Relaxed surfaces of Y4SiS3 (I4/mmm)

Miller indices refer to the conventional cell with roughly a = 5.6 Å, c = 11.2 Å. A slab's termination, or an adsorbate's site, needn't be the most stable one. Unless it was free, the lattice is the bulk crystal's, which may come from another functional.

A (001) slab (9 S, 3 Si and 12 Y atoms), relaxed in r2SCAN with the first 8 atoms held:
24
Lattice="5.6133 0 0 0 5.6133 0 0 0 29.4141" pbc="T T F"
Y 0 0 13.349
S 2.807 0 13.316
S 0 2.807 13.316
Y 2.807 2.807 13.282
Si 0 0 16.132
Y 2.807 0 16.132
Y 0 2.807 16.132
S 2.807 2.807 16.132
S 2.807 0 7.557
S 0 2.807 7.557
Y 2.807 2.807 7.823
Y 0 0 7.904
Y 2.807 0 10.482
Y 0 2.807 10.482
Si 2.807 2.807 10.515
S 0 0 10.562
Y 0 0 18.918
S 2.807 0 18.936
S 0 2.807 18.936
Y 2.807 2.807 18.998
Y 2.807 0 21.649
Y 0 2.807 21.649
S 0 0 21.733
Si 2.807 2.807 21.909
